Relaxed structures from a DFT study of these cases:
- a 2-atom Ni cluster on hydroxylated α-Al2O3(0001), with 15.3 bridging OH per nm²
- a single Ni adatom on hydroxylated α-Al2O3(0001), with 15.3 bridging OH per nm²
- a 3-atom Ni cluster on hydroxylated α-Al2O3(0001), with 15.3 bridging OH per nm²
- a 4-atom Ni cluster on hydroxylated α-Al2O3(0001), with 15.3 bridging OH per nm²
- a 5-atom Ni cluster on hydroxylated α-Al2O3(0001), with 15.3 bridging OH per nm²
- a 6-atom Ni cluster on hydroxylated α-Al2O3(0001), with 15.3 bridging OH per nm²

They can include metastable forms and reference structures, such as a clean host or a free molecule. Learned potentials proposed many of the starting structures, and made any amorphous part.

A slab (Al49H21Ni3O84, net moment 4 μB), relaxed in rev-vdW-DF2 with the first 35 atoms held:
157
Lattice="12.5758 0 0 -6.2879 10.891 0 0 0 26" pbc="T T F"
Al 0.001 0 2
Al 8.085 1.556 2
Al 3.594 3.112 2
Al -0.897 4.668 2
Al 7.187 6.224 2
Al 2.696 7.78 2
Al -1.796 9.336 2
O 11.002 0.59 2.137
O 1.299 1.069 2.137
O 3.871 1.453 2.137
O 6.511 2.146 2.137
O 9.383 2.625 2.137
O -0.621 3.009 2.137
O 2.019 3.702 2.137
O 4.892 4.181 2.137
O 7.464 4.565 2.137
O -2.472 5.258 2.137
O 0.401 5.737 2.137
O 2.972 6.121 2.137
O 5.612 6.814 2.137
O -4.091 7.293 2.137
O -1.519 7.677 2.137
O 1.121 8.369 2.137
O 3.994 8.848 2.137
O 6.565 9.233 2.137
O -3.37 9.925 2.137
O -0.498 10.404 2.137
O 2.074 10.788 2.137
Al 5.39 1.038 3.002
Al 0.899 2.594 3.002
Al 8.984 4.149 3.002
Al 4.492 5.705 3.002
Al 0.001 7.261 3.002
Al -4.49 8.817 3.002
Al 3.594 10.373 3.002
Al 2.695 0.519 3.302
Al 10.78 2.073 3.301
Al 6.29 3.631 3.302
Al 1.798 5.187 3.299
Al -2.695 6.744 3.299
Al 5.39 8.299 3.302
Al 0.9 9.855 3.301
O 4.273 0.067 4.301
O 6.789 0.557 4.299
O 9.6 0.934 4.298
O -0.216 1.621 4.299
O 2.298 2.114 4.3
O 5.109 2.491 4.301
O 7.867 3.179 4.302
O 10.38 3.671 4.296
O 0.621 4.045 4.296
O 3.377 4.732 4.3
O 5.89 5.222 4.301
O 8.701 5.602 4.301
O -1.12 6.291 4.293
O 1.399 6.779 4.295
O 4.209 7.155 4.3
O 6.968 7.845 4.3
O -3.092 8.336 4.299
O -0.285 8.713 4.298
O 2.478 9.402 4.298
O 4.993 9.891 4.298
O -4.773 10.269 4.299
Al 8.088 1.554 5.184
Al 3.597 3.11 5.175
Al -0.897 4.667 5.161
Al 7.186 6.223 5.18
Al 2.695 7.78 5.181
Al -1.799 9.336 5.181
Al -6.288 10.89 5.183
Al 5.391 1.035 5.643
Al 0.899 2.59 5.642
Al 8.98 4.148 5.645
Al 4.49 5.706 5.64
Al -0.003 7.268 5.63
Al -4.497 8.822 5.641
Al 3.592 10.369 5.644
O 8.361 0.12 6.504
O 11.185 0.476 6.507
O 1.118 0.963 6.507
O 3.868 1.673 6.502
O 6.696 2.035 6.508
O 9.201 2.52 6.509
O -0.634 3.224 6.483
O 2.215 3.599 6.512
O 4.705 4.079 6.523
O 7.464 4.789 6.509
O -2.289 5.156 6.519
O 0.201 5.628 6.481
O 2.968 6.329 6.506
O 5.796 6.701 6.507
O 8.297 7.189 6.504
O -1.523 7.886 6.51
O 1.309 8.261 6.49
O 3.81 8.735 6.506
O 6.562 9.454 6.506
O -3.185 9.811 6.508
O -0.681 10.292 6.505
Al 2.697 0.512 7.449
Al 10.779 2.065 7.447
Al 6.3 3.628 7.448
Al 1.771 5.193 7.417
Al -2.712 6.748 7.428
Al 5.391 8.295 7.447
Al 0.907 9.849 7.439
Al -0.907 4.652 7.74
Al 12.553 0.019 7.783
Al 8.063 1.572 7.784
Al 3.584 3.111 7.766
Al 7.165 6.244 7.778
Al 2.673 7.794 7.782
Al -1.811 9.358 7.782
O 9.606 1.091 8.634
O 5.123 2.639 8.626
O 0.64 4.184 8.574
O 8.721 5.77 8.641
O 1.503 6.669 8.6
H -0.475 6.865 8.592
O 4.216 7.291 8.62
O -0.266 8.853 8.611
O -4.766 10.424 8.634
O 6.921 0.441 8.664
H 4.836 0.607 8.724
O -0.421 1.547 8.683
O 2.437 2.014 8.664
H 0.332 2.18 8.721
O 7.669 3.102 8.693
O -2.05 3.572 8.666
H 8.436 3.717 8.731
O 3.228 4.674 8.737
O 6.03 5.115 8.672
H 3.981 5.322 8.673
O -1.233 6.225 8.703
O 6.77 7.769 8.689
O -2.944 8.217 8.664
H 7.523 8.402 8.715
O 2.276 9.32 8.687
O 5.122 9.777 8.665
H 3.041 9.938 8.724
O -2.216 10.878 8.69
H 7.286 0.154 9.517
H 2.764 1.77 9.545
H -1.682 3.342 9.538
H 0.744 4.402 9.538
H 6.393 4.843 9.53
H -0.078 9.01 9.548
H 5.479 9.501 9.524
H 9.78 1.349 9.55
H 5.303 2.841 9.554
H 8.818 6.059 9.562
H 1.622 6.447 9.555
H 4.354 7.487 9.558
H -2.616 8 9.552
H -4.604 10.679 9.553
Ni 2.67 4.759 10.643
Ni -1.015 5.863 10.653
Ni 0.822 5.278 11.728

A slab (Al49H21Ni3O84, net moment 2 μB), relaxed in PBEsol with the first 35 atoms held:
157
Lattice="12.5758 0 0 -6.2879 10.891 0 0 0 26" pbc="T T F"
Al 0.001 0 2
Al 8.085 1.556 2
Al 3.594 3.112 2
Al -0.897 4.668 2
Al 7.187 6.224 2
Al 2.696 7.78 2
Al -1.796 9.336 2
O 11.002 0.59 2.137
O 1.299 1.069 2.137
O 3.871 1.453 2.137
O 6.511 2.146 2.137
O 9.383 2.625 2.137
O -0.621 3.009 2.137
O 2.019 3.702 2.137
O 4.892 4.181 2.137
O 7.464 4.565 2.137
O -2.472 5.258 2.137
O 0.401 5.737 2.137
O 2.972 6.121 2.137
O 5.612 6.814 2.137
O -4.091 7.293 2.137
O -1.519 7.677 2.137
O 1.121 8.369 2.137
O 3.994 8.848 2.137
O 6.565 9.233 2.137
O -3.37 9.925 2.137
O -0.498 10.404 2.137
O 2.074 10.788 2.137
Al 5.39 1.038 3.002
Al 0.899 2.594 3.002
Al 8.984 4.149 3.002
Al 4.492 5.705 3.002
Al 0.001 7.261 3.002
Al -4.49 8.817 3.002
Al 3.594 10.373 3.002
Al 2.696 0.52 3.292
Al 10.778 2.076 3.29
Al 6.289 3.632 3.293
Al 1.798 5.188 3.295
Al -2.693 6.742 3.292
Al 5.389 8.297 3.293
Al 0.9 9.853 3.293
O 4.272 0.069 4.296
O 6.786 0.556 4.286
O 9.6 0.931 4.287
O -0.215 1.622 4.286
O 2.299 2.115 4.292
O 5.105 2.486 4.293
O 7.865 3.18 4.285
O 10.379 3.669 4.282
O 0.62 4.043 4.292
O 3.374 4.735 4.294
O 5.889 5.228 4.286
O 8.7 5.603 4.284
O -1.114 6.29 4.29
O 1.399 6.779 4.289
O 4.211 7.157 4.29
O 6.97 7.85 4.291
O -3.092 8.339 4.286
O -0.278 8.71 4.286
O 2.479 9.401 4.293
O 4.991 9.89 4.287
O -4.771 10.272 4.291
Al 12.572 0.001 5.15
Al 8.083 1.556 5.159
Al 3.595 3.116 5.173
Al -0.9 4.665 5.169
Al 7.187 6.223 5.167
Al 2.697 7.775 5.173
Al -1.787 9.329 5.161
Al 5.388 1.038 5.625
Al 0.899 2.607 5.62
Al 8.979 4.158 5.616
Al 4.491 5.712 5.629
Al 0.002 7.251 5.629
Al -4.492 8.81 5.619
Al 3.587 10.367 5.626
O 8.357 0.12 6.482
O 11.19 0.48 6.481
O 1.12 0.984 6.495
O 3.865 1.678 6.508
O 6.694 2.035 6.48
O 9.181 2.52 6.465
O -0.64 3.216 6.465
O 2.217 3.574 6.511
O 4.718 4.077 6.48
O 7.465 4.797 6.472
O -2.286 5.143 6.477
O 0.215 5.615 6.485
O 2.971 6.345 6.487
O 5.8 6.708 6.49
O 8.303 7.188 6.482
O -1.522 7.9 6.477
O 1.308 8.255 6.485
O 3.811 8.744 6.494
O 6.572 9.464 6.482
O -3.188 9.81 6.488
O -0.685 10.295 6.482
Al 2.702 0.499 7.373
Al 10.733 2.081 7.377
Al 6.315 3.645 7.409
Al 1.798 5.183 7.432
Al -2.688 6.737 7.412
Al 5.394 8.298 7.427
Al 0.902 9.844 7.41
Al 12.57 0.001 7.721
Al 8.047 1.571 7.747
Al -1.816 9.339 7.75
Al 3.617 3.162 7.768
Al -0.928 4.681 7.761
Al 7.174 6.256 7.757
Al 2.671 7.794 7.767
H 0.268 2.299 8.49
O 4.124 0.014 8.64
O 6.909 0.44 8.632
H 4.96 0.549 8.605
O 9.598 1.091 8.598
O -0.412 1.575 8.611
O 5.171 2.666 8.584
O 7.689 3.111 8.646
O 10.512 3.543 8.629
O 0.628 4.164 8.552
O 6.049 5.12 8.641
O 8.72 5.757 8.584
O -1.321 6.217 8.648
O 1.52 6.662 8.631
O 4.223 7.316 8.605
O -2.965 8.23 8.631
O -0.273 8.862 8.59
O 5.153 9.798 8.647
O -4.748 10.52 8.625
H 8.477 3.707 8.658
O 3.186 4.681 8.654
H 3.93 5.33 8.685
H -0.538 6.818 8.673
O 6.777 7.787 8.657
H 7.556 8.39 8.696
O 2.27 9.331 8.661
H 3.028 9.961 8.687
O 2.643 2.01 8.867
H 3.317 1.391 9.266
H 1.583 0.071 9.501
H 7.31 0.144 9.466
H 9.742 1.446 9.493
H 5.329 2.921 9.503
H -1.679 3.278 9.507
H 0.794 4.05 9.526
H 6.474 4.809 9.458
H 8.928 5.959 9.506
H 1.831 6.33 9.489
H 4.389 7.57 9.523
H -2.586 7.938 9.476
H -0.089 9.092 9.51
H 5.566 9.517 9.481
Ni -0.352 1.783 10.544
Ni 1.748 2.47 10.53
Ni 0.468 2.77 12.293

A slab (Al49H21Ni3O84, net moment 2 μB), relaxed in rev-vdW-DF2 with the first 35 atoms held:
157
Lattice="12.5758 0 0 -6.2879 10.891 0 0 0 26" pbc="T T F"
Al 0.001 0 2
Al 8.085 1.556 2
Al 3.594 3.112 2
Al -0.897 4.668 2
Al 7.187 6.224 2
Al 2.696 7.78 2
Al -1.796 9.336 2
O 11.002 0.59 2.137
O 1.299 1.069 2.137
O 3.871 1.453 2.137
O 6.511 2.146 2.137
O 9.383 2.625 2.137
O -0.621 3.009 2.137
O 2.019 3.702 2.137
O 4.892 4.181 2.137
O 7.464 4.565 2.137
O -2.472 5.258 2.137
O 0.401 5.737 2.137
O 2.972 6.121 2.137
O 5.612 6.814 2.137
O -4.091 7.293 2.137
O -1.519 7.677 2.137
O 1.121 8.369 2.137
O 3.994 8.848 2.137
O 6.565 9.233 2.137
O -3.37 9.925 2.137
O -0.498 10.404 2.137
O 2.074 10.788 2.137
Al 5.39 1.038 3.002
Al 0.899 2.594 3.002
Al 8.984 4.149 3.002
Al 4.492 5.705 3.002
Al 0.001 7.261 3.002
Al -4.49 8.817 3.002
Al 3.594 10.373 3.002
Al 2.696 0.52 3.3
Al 10.778 2.076 3.299
Al 6.288 3.632 3.302
Al 1.798 5.188 3.303
Al -2.693 6.742 3.3
Al 5.389 8.297 3.3
Al 0.9 9.853 3.301
O 4.271 0.068 4.306
O 6.788 0.556 4.296
O 9.6 0.933 4.298
O -0.215 1.621 4.297
O 2.3 2.114 4.303
O 5.104 2.487 4.303
O 7.864 3.179 4.295
O 10.381 3.669 4.292
O 0.619 4.044 4.302
O 3.373 4.734 4.304
O 5.89 5.227 4.297
O 8.7 5.604 4.295
O -1.115 6.289 4.299
O 1.4 6.779 4.299
O 4.21 7.158 4.3
O 6.969 7.848 4.301
O -3.092 8.338 4.296
O -0.279 8.712 4.296
O 2.478 9.4 4.302
O 4.992 9.891 4.297
O -4.772 10.273 4.301
Al 12.573 0 5.165
Al 8.083 1.556 5.175
Al 3.595 3.116 5.188
Al -0.9 4.665 5.182
Al 7.187 6.223 5.182
Al 2.697 7.776 5.187
Al -1.789 9.329 5.176
Al 5.388 1.037 5.642
Al 0.899 2.604 5.636
Al 8.978 4.157 5.633
Al 4.491 5.711 5.645
Al 0.002 7.253 5.644
Al -4.493 8.81 5.636
Al 3.588 10.369 5.643
O 8.358 0.12 6.503
O 11.189 0.483 6.503
O 1.122 0.983 6.518
O 3.864 1.676 6.529
O 6.693 2.036 6.501
O 9.185 2.521 6.487
O -0.636 3.216 6.49
O 2.213 3.576 6.53
O 4.717 4.076 6.502
O 7.464 4.795 6.496
O -2.287 5.146 6.498
O 0.218 5.619 6.504
O 2.97 6.344 6.506
O 5.798 6.71 6.509
O 8.305 7.187 6.502
O -1.522 7.897 6.499
O 1.307 8.256 6.507
O 3.812 8.745 6.512
O 6.569 9.462 6.502
O -3.189 9.809 6.505
O -0.682 10.294 6.502
Al 2.704 0.496 7.403
Al 10.738 2.081 7.407
Al 6.311 3.643 7.437
Al -2.688 6.736 7.441
Al 0.904 9.846 7.438
Al 1.8 5.184 7.452
Al 5.392 8.299 7.452
Al 12.57 0.003 7.749
Al 8.05 1.573 7.773
Al 3.609 3.157 7.795
Al -0.923 4.683 7.783
Al 7.172 6.256 7.782
Al 2.671 7.795 7.792
Al -1.813 9.338 7.775
H 0.279 2.284 8.548
H 4.937 0.555 8.649
O 9.599 1.094 8.627
O 5.16 2.662 8.617
O 0.633 4.161 8.583
O 8.715 5.757 8.619
O 4.221 7.322 8.636
O -0.272 8.862 8.621
O -4.749 10.5 8.645
O 4.116 0.005 8.667
O 6.911 0.445 8.662
O -0.407 1.572 8.652
O 7.684 3.109 8.677
O 10.512 3.552 8.651
H 8.46 3.714 8.704
O 3.187 4.679 8.681
O 6.037 5.126 8.664
H 3.936 5.317 8.721
O -1.317 6.211 8.681
O 1.521 6.664 8.662
H -0.545 6.82 8.719
O 6.774 7.785 8.687
O -2.965 8.232 8.659
H 7.543 8.396 8.737
O 2.272 9.328 8.691
O 5.144 9.805 8.671
H 3.031 9.953 8.729
O 2.611 2.017 8.887
H 3.272 1.435 9.34
H 7.279 0.172 9.517
H 9.73 1.416 9.536
H 5.325 2.892 9.542
H -1.726 3.308 9.545
H 6.412 4.847 9.515
H 8.907 5.961 9.544
H 1.828 6.362 9.532
H -2.617 7.967 9.525
H -0.096 9.081 9.547
H 5.516 9.548 9.532
H -4.685 10.882 9.544
H 0.795 4.15 9.557
H 4.385 7.558 9.559
Ni -0.364 1.701 10.633
Ni 1.743 2.443 10.636
Ni 0.455 2.616 12.449

A slab (Al49H21Ni4O84, net moment 4 μB), relaxed in r2SCAN+rVV10 with the first 35 atoms held:
158
Lattice="12.5758 0 0 -6.2879 10.891 0 0 0 26" pbc="T T F"
Al 0.001 0 2
Al 8.085 1.556 2
Al 3.594 3.112 2
Al -0.897 4.668 2
Al 7.187 6.224 2
Al 2.696 7.78 2
Al -1.796 9.336 2
O 11.002 0.59 2.137
O 1.299 1.069 2.137
O 3.871 1.453 2.137
O 6.511 2.146 2.137
O 9.383 2.625 2.137
O -0.621 3.009 2.137
O 2.019 3.702 2.137
O 4.892 4.181 2.137
O 7.464 4.565 2.137
O -2.472 5.258 2.137
O 0.401 5.737 2.137
O 2.972 6.121 2.137
O 5.612 6.814 2.137
O -4.091 7.293 2.137
O -1.519 7.677 2.137
O 1.121 8.369 2.137
O 3.994 8.848 2.137
O 6.565 9.233 2.137
O -3.37 9.925 2.137
O -0.498 10.404 2.137
O 2.074 10.788 2.137
Al 5.39 1.038 3.002
Al 0.899 2.594 3.002
Al 8.984 4.149 3.002
Al 4.492 5.705 3.002
Al 0.001 7.261 3.002
Al -4.49 8.817 3.002
Al 3.594 10.373 3.002
Al 2.696 0.518 3.279
Al 10.778 2.075 3.278
Al 6.29 3.632 3.279
Al 1.798 5.189 3.281
Al -2.694 6.743 3.278
Al 5.39 8.297 3.28
Al 0.899 9.854 3.28
O 4.275 0.066 4.281
O 6.788 0.558 4.277
O 9.598 0.931 4.279
O -0.215 1.622 4.281
O 2.296 2.118 4.283
O 5.106 2.488 4.278
O 7.869 3.177 4.277
O 10.384 3.669 4.275
O 0.616 4.042 4.283
O 3.374 4.732 4.285
O 5.888 5.227 4.278
O 8.699 5.6 4.275
O -1.113 6.29 4.276
O 1.401 6.782 4.279
O 4.208 7.155 4.281
O 6.97 7.846 4.28
O -3.093 8.339 4.276
O -0.281 8.711 4.277
O 2.48 9.4 4.283
O 4.991 9.894 4.278
O -4.775 10.271 4.279
Al 12.573 0 5.142
Al 3.598 3.111 5.149
Al -0.899 4.671 5.144
Al 8.084 1.554 5.151
Al 7.188 6.222 5.155
Al 2.696 7.777 5.158
Al -1.792 9.332 5.151
Al 5.391 1.035 5.611
Al 0.898 2.6 5.608
Al 8.977 4.153 5.606
Al 4.493 5.71 5.614
Al 0 7.262 5.614
Al -4.492 8.811 5.609
Al 3.588 10.37 5.615
O -2.286 5.145 6.449
O 8.361 0.121 6.466
O 11.186 0.478 6.471
O 1.112 0.975 6.476
O 3.866 1.679 6.463
O 6.695 2.034 6.462
O 9.19 2.52 6.455
O -0.623 3.218 6.472
O 2.197 3.586 6.5
O 4.71 4.077 6.464
O 7.462 4.791 6.457
O 0.216 5.625 6.458
O 2.974 6.342 6.471
O 5.799 6.703 6.469
O 8.3 7.184 6.461
O -1.523 7.9 6.457
O 1.309 8.256 6.468
O 3.812 8.742 6.472
O 6.564 9.455 6.46
O -3.189 9.812 6.462
O -0.683 10.295 6.462
Al 2.7 0.505 7.373
Al 10.742 2.075 7.38
Al 6.309 3.636 7.395
Al 1.8 5.201 7.4
Al -2.693 6.741 7.392
Al 5.392 8.288 7.405
Al 0.899 9.848 7.397
Al 8.054 1.57 7.725
Al 3.616 3.142 7.711
Al -0.935 4.681 7.702
Al 7.172 6.246 7.73
Al 2.679 7.804 7.736
Al -1.817 9.349 7.725
Al 6.279 10.873 7.7
H 0.302 2.184 8.493
O 6.925 0.443 8.602
H 4.86 0.583 8.62
O 9.598 1.11 8.583
O -0.417 1.534 8.612
O 5.143 2.662 8.558
O 7.675 3.099 8.618
O -2.038 3.548 8.596
H 8.436 3.703 8.648
O 0.613 4.257 8.603
O 3.164 4.632 8.65
O 6.043 5.115 8.605
O 8.714 5.765 8.557
O -1.321 6.204 8.605
O 1.549 6.672 8.605
H -0.577 6.827 8.644
O 4.217 7.326 8.579
O 6.769 7.768 8.623
O -2.954 8.227 8.592
O -0.278 8.876 8.563
O 2.268 9.324 8.629
O 5.152 9.785 8.617
O -4.76 10.485 8.581
O -2.206 10.889 8.603
O 2.538 2.017 8.683
H 3.905 5.258 8.728
H 7.525 8.378 8.671
H 3.013 9.947 8.675
H 3.029 1.556 9.384
H 7.276 0.18 9.457
H 9.724 1.441 9.477
H 5.295 2.866 9.481
H -1.705 3.367 9.494
H 0.511 4.663 9.491
H 6.401 4.846 9.454
H 8.912 5.946 9.476
H 1.854 6.406 9.478
H 4.38 7.571 9.491
H -2.635 7.98 9.463
H -0.107 9.081 9.482
H 5.529 9.526 9.463
H -4.671 10.777 9.501
Ni 1.612 3.073 10.217
Ni -0.13 1.679 10.58
Ni 0.112 3.533 11.881
Ni 1.507 1.751 12.096

A slab (Al49H21Ni4O84, net moment 4 μB), relaxed in r2SCAN+rVV10 with the first 35 atoms held:
158
Lattice="12.5758 0 0 -6.2879 10.891 0 0 0 26" pbc="T T F"
Al 0.001 0 2
Al 8.085 1.556 2
Al 3.594 3.112 2
Al -0.897 4.668 2
Al 7.187 6.224 2
Al 2.696 7.78 2
Al -1.796 9.336 2
O 11.002 0.59 2.137
O 1.299 1.069 2.137
O 3.871 1.453 2.137
O 6.511 2.146 2.137
O 9.383 2.625 2.137
O -0.621 3.009 2.137
O 2.019 3.702 2.137
O 4.892 4.181 2.137
O 7.464 4.565 2.137
O -2.472 5.258 2.137
O 0.401 5.737 2.137
O 2.972 6.121 2.137
O 5.612 6.814 2.137
O -4.091 7.293 2.137
O -1.519 7.677 2.137
O 1.121 8.369 2.137
O 3.994 8.848 2.137
O 6.565 9.233 2.137
O -3.37 9.925 2.137
O -0.498 10.404 2.137
O 2.074 10.788 2.137
Al 5.39 1.038 3.002
Al 0.899 2.594 3.002
Al 8.984 4.149 3.002
Al 4.492 5.705 3.002
Al 0.001 7.261 3.002
Al -4.49 8.817 3.002
Al 3.594 10.373 3.002
Al 2.696 0.518 3.28
Al 10.781 2.075 3.279
Al 6.288 3.631 3.278
Al 1.798 5.188 3.28
Al -2.693 6.744 3.281
Al 5.39 8.299 3.278
Al 0.898 9.853 3.28
O 4.277 0.065 4.283
O 6.788 0.558 4.278
O 9.598 0.936 4.28
O -0.217 1.622 4.282
O 2.297 2.115 4.276
O 5.107 2.487 4.279
O 7.87 3.177 4.279
O 10.382 3.672 4.283
O 0.613 4.043 4.28
O 3.376 4.734 4.276
O 5.891 5.226 4.274
O 8.702 5.598 4.282
O -1.117 6.288 4.285
O 1.397 6.784 4.278
O 4.207 7.157 4.275
O 6.972 7.845 4.276
O -3.091 8.338 4.279
O -0.284 8.712 4.281
O 2.479 9.403 4.28
O 4.992 9.896 4.276
O -4.772 10.267 4.277
Al 8.082 1.555 5.141
Al 3.593 3.111 5.149
Al 7.185 6.224 5.147
Al -6.282 10.887 5.15
Al -0.895 4.669 5.153
Al 2.696 7.779 5.154
Al -1.795 9.333 5.16
Al 5.385 1.033 5.614
Al 0.9 2.592 5.611
Al 8.983 4.158 5.608
Al 4.486 5.712 5.604
Al 0 7.267 5.616
Al -4.49 8.813 5.614
Al 3.592 10.367 5.608
O 8.363 0.125 6.46
O 11.185 0.476 6.462
O 1.114 0.96 6.462
O 3.869 1.676 6.466
O 6.696 2.036 6.469
O 9.202 2.535 6.478
O -0.624 3.233 6.473
O 2.204 3.59 6.462
O 4.695 4.077 6.451
O 7.455 4.773 6.461
O -2.287 5.135 6.498
O 0.223 5.632 6.463
O 2.972 6.349 6.456
O 5.798 6.701 6.452
O 8.301 7.178 6.458
O -1.519 7.897 6.472
O 1.307 8.262 6.47
O 3.81 8.742 6.461
O 6.562 9.455 6.457
O -3.182 9.81 6.468
O -0.68 10.299 6.473
Al 2.698 0.51 7.395
Al 10.788 2.057 7.365
Al 6.246 3.634 7.37
Al 1.821 5.196 7.392
Al -2.694 6.746 7.41
Al 5.393 8.295 7.393
Al 0.901 9.851 7.406
Al 12.558 0.007 7.722
Al 8.08 1.551 7.699
Al 3.56 3.125 7.722
Al -0.872 4.705 7.719
Al 7.155 6.238 7.71
Al 2.681 7.807 7.729
Al -1.815 9.352 7.739
H 8.351 3.801 8.494
O 6.955 0.461 8.619
O 9.62 1.163 8.581
O -0.395 1.553 8.604
O 2.433 1.997 8.602
H 0.399 2.118 8.603
O 5.105 2.666 8.579
O 7.665 3.109 8.6
O 0.662 4.223 8.558
O 3.187 4.656 8.616
O 6.038 5.106 8.593
H 3.951 5.257 8.644
O 8.701 5.767 8.568
O -1.317 6.2 8.64
O 1.555 6.674 8.604
O 4.222 7.324 8.558
O 6.762 7.76 8.609
O -2.951 8.22 8.604
O -0.272 8.888 8.581
O 2.278 9.329 8.623
O 5.131 9.784 8.595
O -4.767 10.431 8.563
O -2.224 10.877 8.63
H 4.812 0.604 8.676
O -1.906 3.57 8.742
H -0.579 6.832 8.705
H 7.516 8.372 8.653
H 3.036 9.937 8.672
H -1.327 3.047 9.326
H 7.332 0.201 9.466
H 9.704 1.457 9.5
H 2.789 1.731 9.454
H 5.226 3.003 9.472
H 0.822 4.438 9.477
H 6.372 4.915 9.488
H 8.673 6.027 9.516
H 1.918 6.405 9.451
H 4.416 7.512 9.476
H -2.668 7.946 9.481
H -0.112 9.126 9.495
H 5.457 9.532 9.462
H -4.596 10.637 9.482
Ni 9.756 4.397 10.34
Ni 7.897 3.141 10.566
Ni 8.196 4.998 11.87
Ni 9.4 3.103 12.204

A slab (Al49H21Ni4O84, net moment 4 μB), relaxed in r2SCAN+rVV10 with the first 35 atoms held:
158
Lattice="12.5758 0 0 -6.2879 10.891 0 0 0 26" pbc="T T F"
Al 0.001 0 2
Al 8.085 1.556 2
Al 3.594 3.112 2
Al -0.897 4.668 2
Al 7.187 6.224 2
Al 2.696 7.78 2
Al -1.796 9.336 2
O 11.002 0.59 2.137
O 1.299 1.069 2.137
O 3.871 1.453 2.137
O 6.511 2.146 2.137
O 9.383 2.625 2.137
O -0.621 3.009 2.137
O 2.019 3.702 2.137
O 4.892 4.181 2.137
O 7.464 4.565 2.137
O -2.472 5.258 2.137
O 0.401 5.737 2.137
O 2.972 6.121 2.137
O 5.612 6.814 2.137
O -4.091 7.293 2.137
O -1.519 7.677 2.137
O 1.121 8.369 2.137
O 3.994 8.848 2.137
O 6.565 9.233 2.137
O -3.37 9.925 2.137
O -0.498 10.404 2.137
O 2.074 10.788 2.137
Al 5.39 1.038 3.002
Al 0.899 2.594 3.002
Al 8.984 4.149 3.002
Al 4.492 5.705 3.002
Al 0.001 7.261 3.002
Al -4.49 8.817 3.002
Al 3.594 10.373 3.002
Al 2.696 0.521 3.281
Al 10.78 2.075 3.278
Al 6.288 3.63 3.28
Al 1.798 5.186 3.28
Al -2.693 6.743 3.279
Al 5.389 8.299 3.278
Al 0.899 9.855 3.28
O 4.273 0.065 4.285
O 6.787 0.561 4.278
O 9.596 0.934 4.275
O -0.215 1.621 4.276
O 2.299 2.114 4.278
O 5.105 2.489 4.281
O 7.869 3.18 4.28
O 10.382 3.672 4.276
O 0.617 4.043 4.277
O 3.379 4.732 4.283
O 5.89 5.226 4.278
O 8.7 5.604 4.28
O -1.115 6.29 4.283
O 1.399 6.782 4.277
O 4.209 7.155 4.279
O 6.972 7.844 4.279
O -3.091 8.34 4.283
O -0.285 8.71 4.281
O 2.478 9.402 4.276
O 4.993 9.894 4.274
O -4.772 10.265 4.282
Al -0.001 0.001 5.148
Al -0.892 4.663 5.15
Al 7.184 6.223 5.14
Al 2.694 7.778 5.149
Al 8.085 1.556 5.154
Al 3.594 3.109 5.16
Al -1.793 9.336 5.154
Al 5.389 1.044 5.616
Al 0.899 2.59 5.614
Al 8.982 4.144 5.608
Al 4.487 5.701 5.614
Al 0.001 7.26 5.611
Al -4.491 8.825 5.608
Al 3.588 10.38 5.604
O 8.362 0.126 6.456
O 11.187 0.478 6.452
O 1.114 0.954 6.459
O 3.87 1.674 6.472
O 6.697 2.039 6.469
O 9.2 2.519 6.461
O -0.624 3.232 6.457
O 2.207 3.587 6.468
O 4.71 4.076 6.473
O 7.465 4.793 6.46
O -2.289 5.143 6.463
O 0.216 5.627 6.462
O 2.971 6.344 6.466
O 5.798 6.704 6.468
O 8.304 7.203 6.478
O -1.523 7.901 6.476
O 1.305 8.258 6.461
O 3.796 8.744 6.451
O 6.557 9.441 6.46
O -3.184 9.802 6.498
O -0.676 10.3 6.462
Al 2.696 0.522 7.41
Al 10.783 2.071 7.393
Al 6.29 3.628 7.406
Al 1.8 5.179 7.394
Al -2.685 6.723 7.364
Al 5.347 8.302 7.369
Al 0.922 9.864 7.392
Al 12.545 0.015 7.712
Al 8.071 1.584 7.729
Al 3.573 3.128 7.739
Al -0.915 4.674 7.723
Al 7.182 6.219 7.698
Al 2.662 7.794 7.722
Al -1.772 9.374 7.722
H 7.449 8.475 8.495
O 6.944 0.452 8.603
O 9.611 1.101 8.559
O -0.424 1.536 8.61
O 2.438 1.996 8.604
O 5.117 2.666 8.581
O 7.667 3.107 8.623
O -2.055 3.561 8.595
O 0.623 4.208 8.563
O 3.166 4.654 8.629
O 6.057 5.13 8.619
O 8.722 5.833 8.58
O -1.291 6.221 8.604
O 1.534 6.666 8.602
H -0.494 6.783 8.6
O 4.206 7.334 8.579
O 6.767 7.779 8.596
O -0.236 8.892 8.558
O 2.289 9.324 8.616
O 5.139 9.774 8.593
H 3.053 9.926 8.644
O -4.772 10.429 8.564
O -2.214 10.872 8.638
H 4.812 0.613 8.698
H 0.331 2.147 8.653
H 8.425 3.714 8.673
H 3.914 5.272 8.676
O -2.799 8.238 8.753
H -2.209 7.707 9.319
H 7.306 0.184 9.451
H 9.804 1.291 9.476
H 2.724 1.719 9.479
H 5.278 2.902 9.494
H -1.728 3.308 9.462
H 0.797 4.409 9.482
H 6.434 4.871 9.466
H 8.805 6.126 9.5
H 1.889 6.4 9.454
H 4.326 7.672 9.471
H -0.073 9.107 9.476
H 5.472 9.581 9.487
H -4.787 10.669 9.516
Ni -3.716 9.014 10.367
Ni 6.981 7.786 10.561
Ni -5.283 9.632 11.878
Ni -4.114 7.716 12.217
